Relaxed structures from a DFT study of HfCp(NMe2)3 adsorbed on a free monolayer of MoS2, with one top S in 16 missing

They can include metastable forms and reference structures, such as a clean host or a free molecule. Learned potentials proposed many of the starting structures, and made any amorphous part.

A slab (C11H23HfMo16N3S31), relaxed in r2SCAN+rVV10 with the first atom held:
85
Lattice="12.6927 0 0 -6.3464 10.9922 0 0 0 27" pbc="T T F"
S 1.587 0.916 5.052
S 4.77 6.426 5.046
S 7.902 6.426 5.048
S -3.191 9.201 5.049
S 6.337 9.18 4.997
S 4.752 0.937 5.093
S 7.919 0.936 5.1
S 11.08 0.918 5.054
S -0.012 3.679 5.079
S 3.171 3.68 5.087
S 6.337 3.68 5.097
S 9.501 3.677 5.09
S -1.601 6.431 5.077
S 1.577 6.43 5.075
S -0.007 9.188 5.088
S 3.17 9.201 5.051
Mo -0.01 1.818 6.611
Mo 3.156 1.841 6.637
Mo 9.512 1.841 6.645
Mo -1.603 4.596 6.635
Mo 1.581 4.596 6.633
Mo 4.757 4.61 6.64
Mo 7.917 4.609 6.641
Mo -3.212 7.364 6.606
Mo -0.011 7.351 6.631
Mo 3.189 7.362 6.606
Mo 6.333 7.401 6.561
Mo -4.817 10.066 6.569
Mo -1.607 10.096 6.638
Mo 1.589 10.095 6.644
Mo 4.798 10.063 6.566
Mo 6.334 1.851 6.655
S 1.539 0.859 8.161
S 4.731 0.93 8.197
S 7.928 0.929 8.209
S 11.137 0.86 8.16
S -0.009 3.662 8.175
S 3.163 3.684 8.193
S 6.336 3.696 8.205
S 9.511 3.686 8.199
S -1.619 6.445 8.175
S 1.595 6.441 8.172
S 4.79 6.508 8.16
S 7.88 6.508 8.158
S -3.262 9.182 8.162
S -0.01 9.172 8.193
S 3.25 9.172 8.164
H 6.88 9.084 9.613
H -0.037 1.591 10.493
H 6.108 10.394 10.509
H -0.706 10.762 10.515
H 5.486 2.122 10.626
C 6.655 9.459 10.626
H -3.83 7.918 10.656
H 2.087 3.175 10.848
H 5.978 8.721 11.085
C 0.439 1.807 11.438
N -4.837 9.633 11.411
H -1.799 9.725 11.436
C -1.255 10.674 11.464
C 4.941 2.045 11.58
C 1.551 2.653 11.628
C -4.197 8.341 11.604
N 4.198 0.809 11.662
H 4.288 2.913 11.662
H 7.785 7.612 12.024
Hf 2.322 0.314 12.323
H -3.355 8.418 12.294
H -0.501 10.605 12.265
H 5.699 2.111 12.378
C 0.046 1.303 12.703
H 11.924 0.618 12.887
C 1.85 2.678 13.011
H 2.657 3.223 13.479
C 0.915 1.849 13.678
N -3.437 10.417 14.064
H -5.241 9.349 14.213
H 4.756 0.39 14.284
H 0.883 1.654 14.739
C -4.369 9.608 14.821
C -2.282 10.765 14.861
H -3.904 8.667 15.152
H -1.742 9.867 15.195
H -4.728 10.125 15.726
H 3.785 0.334 15.768

A slab (C11H23HfMo16N3S31), relaxed in r2SCAN+rVV10 with the first atom held:
85
Lattice="12.6927 0 0 -6.3464 10.9922 0 0 0 27" pbc="T T F"
S 1.587 0.916 5.052
S 11.069 0.916 5.05
S 6.328 9.18 5.001
S 4.745 0.937 5.106
S 7.91 0.936 5.105
S -0.018 3.68 5.071
S 3.167 3.675 5.094
S 6.328 3.677 5.105
S 9.49 3.676 5.092
S -1.606 6.43 5.078
S 1.569 6.432 5.077
S 4.765 6.425 5.053
S 7.892 6.425 5.053
S -3.198 9.2 5.055
S -0.018 9.19 5.094
S 3.16 9.201 5.052
Mo -0.018 1.817 6.601
Mo 3.148 1.839 6.649
Mo 9.507 1.839 6.646
Mo -1.608 4.593 6.633
Mo 1.572 4.596 6.632
Mo 4.749 4.609 6.648
Mo 7.908 4.609 6.647
Mo -3.218 7.358 6.608
Mo -0.018 7.351 6.636
Mo 3.182 7.362 6.607
Mo 6.329 7.403 6.568
Mo -4.827 10.067 6.57
Mo -1.616 10.095 6.648
Mo 1.58 10.095 6.648
Mo 4.788 10.068 6.569
Mo 6.329 1.851 6.665
S 1.514 0.864 8.165
S 4.732 0.928 8.213
S 7.928 0.928 8.214
S 11.138 0.865 8.163
S -0.015 3.652 8.164
S 3.148 3.687 8.2
S 6.328 3.696 8.213
S 9.505 3.684 8.199
S -1.622 6.436 8.177
S 1.589 6.441 8.174
S 4.781 6.51 8.164
S 7.875 6.509 8.166
S -3.275 9.17 8.16
S -0.018 9.173 8.202
S 3.24 9.173 8.162
H 5.984 9.493 9.661
H -1.369 3.794 10.549
H -5.17 9.462 10.526
H -3.349 10.69 10.507
H 0.783 4.785 10.6
C 6.442 9.488 10.663
H 4.041 10.713 10.694
H 3.353 2.329 10.815
H 6.136 8.543 11.141
C 2.967 0.233 11.444
N 6.029 10.632 11.446
H 10.96 2.352 11.498
C -1.162 3.284 11.502
C 3.167 1.619 11.608
H 2.059 4.135 11.639
C 0.983 4.288 11.563
C 4.588 10.582 11.641
N 0.26 3.043 11.673
H 4.283 9.608 12.053
H 10.603 0.362 12.337
Hf 0.758 1.163 12.336
H -1.566 3.923 12.304
H 0.682 4.999 12.348
C -3.614 10.657 12.72
H -3.813 9.615 12.924
C 3.06 1.914 12.989
H 3.148 2.891 13.441
C 2.798 0.705 13.677
N -0.274 1.221 14.096
H 6.024 10.117 14.224
H -0.328 3.302 14.341
H 2.656 0.599 14.742
C 12.19 0.004 14.847
C -0.505 2.391 14.914
H 4.806 10.94 15.209
H 11.154 2.417 15.291
H -6.196 10.926 15.732
H 0.155 2.412 15.797

A slab (C11H23HfMo16N3S31), relaxed in r2SCAN+rVV10 with the first atom held:
85
Lattice="12.6927 0 0 -6.3464 10.9922 0 0 0 27" pbc="T T F"
S 1.587 0.916 5.052
S 6.336 9.175 4.997
S 4.752 0.933 5.104
S 7.914 0.933 5.107
S 11.076 0.917 5.052
S -0.015 3.678 5.081
S 3.169 3.675 5.093
S 6.333 3.675 5.107
S 9.495 3.676 5.096
S -1.602 6.429 5.083
S 1.573 6.428 5.081
S 4.768 6.421 5.052
S 7.899 6.422 5.056
S -3.191 9.197 5.055
S -0.012 9.187 5.097
S 3.164 9.196 5.051
Mo -0.014 1.816 6.61
Mo 3.155 1.836 6.643
Mo 9.51 1.838 6.647
Mo -1.605 4.594 6.64
Mo 1.577 4.592 6.637
Mo 4.752 4.606 6.649
Mo -0.014 7.35 6.639
Mo -3.214 7.36 6.612
Mo 3.188 7.359 6.609
Mo 6.33 7.4 6.567
Mo -4.821 10.066 6.568
Mo -1.611 10.093 6.649
Mo 4.795 10.061 6.562
Mo 6.332 1.848 6.667
Mo 7.912 4.606 6.65
Mo 1.587 10.091 6.65
S 1.53 0.861 8.164
S 4.733 0.925 8.213
S 7.931 0.926 8.214
S 11.136 0.856 8.159
S -0.014 3.655 8.178
S 3.155 3.677 8.197
S 6.33 3.695 8.217
S 9.509 3.682 8.203
S -1.62 6.44 8.179
S 1.593 6.437 8.176
S 4.788 6.508 8.165
S 7.877 6.506 8.165
S -3.274 9.174 8.165
S -0.013 9.172 8.204
S 3.256 9.17 8.162
H 6.427 9.695 9.633
H 6.47 8.104 10.4
H 3.984 5.149 10.474
H 1.843 8.054 10.608
C 6.598 9.172 10.587
H 2.69 10.59 10.831
H 11.965 0.644 10.92
H -5.043 9.349 10.862
H 6.246 5.749 11.103
H 2.604 5.948 11.236
C 3.607 5.567 11.421
C 2.003 8.59 11.532
N 5.692 9.634 11.614
C 2.443 9.927 11.648
C 12.188 0.066 11.831
N 4.484 6.596 11.919
H 0.524 0.318 12.13
H 3.534 4.722 12.124
C 5.832 6.068 12.074
H 6.509 6.819 12.494
H 11.521 0.419 12.623
Hf 4.311 8.51 12.612
H 5.848 5.195 12.743
C 1.807 8.075 12.839
C 2.541 10.232 13.026
H 1.479 7.076 13.085
H 9.202 0.184 13.449
C 2.139 9.089 13.761
H 6.617 9.869 14.28
N 5.185 8.35 14.461
H 2.113 9.006 14.837
H 3.91 6.764 14.984
C 6.214 9.188 15.031
C 4.668 7.413 15.433
H 7.051 8.585 15.418
H 5.464 6.764 15.827
H 5.839 9.79 15.874
H 4.207 7.92 16.297

A slab (C11H23HfMo16N3S31), relaxed in r2SCAN+rVV10 with the first atom held:
85
Lattice="12.6927 0 0 -6.3464 10.9922 0 0 0 27" pbc="T T F"
S 1.587 0.916 5.052
S 4.767 6.424 5.046
S 7.898 6.424 5.048
S -3.194 9.201 5.05
S 6.333 9.178 5.003
S 4.751 0.932 5.095
S 7.923 0.933 5.098
S 11.078 0.914 5.056
S -0.016 3.678 5.078
S 3.166 3.674 5.084
S 6.337 3.677 5.093
S 9.497 3.675 5.093
S -1.601 6.43 5.077
S 1.572 6.431 5.077
S -0.012 9.187 5.091
S 3.17 9.2 5.052
Mo -0.014 1.818 6.61
Mo 3.157 1.839 6.639
Mo 9.513 1.838 6.647
Mo -1.606 4.595 6.635
Mo 1.577 4.594 6.632
Mo 4.752 4.602 6.634
Mo 7.913 4.608 6.643
Mo -3.215 7.363 6.604
Mo -0.015 7.351 6.636
Mo 3.185 7.361 6.605
Mo 6.332 7.397 6.565
Mo -4.819 10.066 6.57
Mo -1.612 10.094 6.643
Mo 1.588 10.093 6.644
Mo 4.795 10.063 6.574
Mo 6.336 1.848 6.651
S 1.534 0.866 8.159
S 4.741 0.93 8.201
S 7.929 0.927 8.208
S 11.14 0.859 8.168
S -0.014 3.659 8.175
S 3.158 3.682 8.193
S 6.33 3.689 8.2
S 9.507 3.686 8.201
S -1.623 6.441 8.175
S 1.592 6.44 8.173
S 4.78 6.492 8.152
S 7.882 6.511 8.159
S -3.275 9.172 8.163
S -0.013 9.175 8.197
S 3.246 9.17 8.166
H 5.904 8.135 9.996
H 7.621 4.823 10.521
H -1.668 8.497 10.48
H -5.661 10.507 10.465
H -2.696 10.723 10.492
H 6.276 5.946 10.752
C 5.915 8.648 10.945
C 6.508 9.904 11.191
C 7.038 5.372 11.278
C -1.986 8.365 11.527
C -2.921 10.544 11.558
H -2.163 7.298 11.679
H 2.57 0.171 11.829
N -3.17 9.147 11.817
H 6.53 4.61 11.891
H 9.582 4.945 11.931
N 7.892 6.217 12.078
H -2.049 10.907 12.124
C 5.356 8.179 12.16
H -1.137 8.667 12.159
H 4.84 7.241 12.302
Hf 7.853 8.217 12.553
C 6.329 10.212 12.559
C 8.927 5.397 12.693
H 0.336 0.106 13.068
C 5.613 9.146 13.159
H 8.487 4.572 13.271
H -3.146 5.986 13.372
H 5.325 9.082 14.198
N -4.303 8.112 14.519
H -2.733 9.495 14.536
H 6.888 6.682 14.867
C -3.325 8.901 15.233
C 7.612 7.288 15.42
H -2.637 8.26 15.806
H 8.254 6.595 15.985
H -3.795 9.587 15.956
H 7.056 7.889 16.158
